Relaxed crystal structures

LuCr2Ge2 (I4/mmm), relaxed in r2SCAN:
{"group": "I4/mmm", "cell": {"a": 3.981, "c": 11.001}, "sites": [["Lu", "2a", 0, 0, 0], ["Cr", "4d", 0, 0.5, 0.25], ["Ge", "4e", 0, 0, 0.3895]]}
